Relaxed point defects in Mo6GeAl (P-4m2)

Each is one defect in a periodic cell, named by the atoms that it adds and removes. Nearby atoms may have rearranged, and its site needn't be the most stable one. Unless it was free, the lattice is the bulk crystal's, which may come from another functional.

One Mo vacancy (Al8Ge8Mo47), relaxed in r2SCAN:
63
Lattice="-9.8845 0 0 4.9423 4.9423 9.8747 0 19.7691 19.7494" pbc="T T T"
Al -4.942 2.479 3.73
Al 0 2.458 3.697
Mo -7.408 3.707 3.708
Mo -2.477 3.707 3.708
Mo 0 4.942 4.937
Mo -4.942 4.942 5.015
Al -7.4 4.942 6.177
Al -2.485 4.942 6.177
Mo 0 4.942 7.397
Mo -4.942 4.942 7.514
Mo -2.456 6.175 8.627
Mo 2.456 6.175 8.627
Ge 0 7.421 8.637
Ge -4.942 7.343 8.693
Mo 0 4.942 9.873
Mo -4.942 9.885 9.876
Mo 0 9.885 9.875
Mo -6.175 7.429 11.122
Mo -3.71 7.429 11.122
Mo -1.227 7.41 11.111
Mo 1.227 7.41 11.111
Ge -7.421 9.885 11.112
Ge -2.464 9.885 11.112
Mo -4.942 9.885 12.353
Mo 0 9.885 12.367
Mo -2.466 11.12 13.583
Mo 2.466 11.12 13.583
Al 0 12.348 13.605
Al -4.942 12.369 13.572
Mo 0 14.827 14.812
Mo -6.178 12.361 16.041
Mo -3.707 12.361 16.041
Al -7.406 14.827 16.02
Al -2.479 14.827 16.02
Mo -1.24 12.361 16.075
Mo 1.24 12.361 16.075
Mo -4.942 14.827 17.257
Mo 0 14.827 17.28
Mo -2.468 13.6 18.513
Mo 2.468 13.6 18.513
Mo -2.468 16.054 18.513
Mo 2.468 16.054 18.513
Ge -4.942 17.291 18.512
Ge 0 17.368 18.568
Ge -7.483 19.769 20.931
Ge -2.401 19.769 20.931
Mo -6.169 17.301 20.986
Mo -3.715 17.301 20.986
Mo -1.233 17.283 20.997
Mo 1.233 17.283 20.997
Mo 0 19.769 22.111
Mo -4.942 19.769 22.219
Mo -2.477 18.529 23.424
Mo 2.477 18.529 23.424
Mo -7.408 21.01 23.424
Mo -2.477 21.01 23.424
Mo 0 19.769 24.609
Mo -3.702 22.235 25.95
Mo -1.236 22.235 25.916
Mo 1.236 22.235 25.916
Mo 3.702 22.235 25.95
Mo -2.456 23.479 28.377
Mo 2.456 23.479 28.377
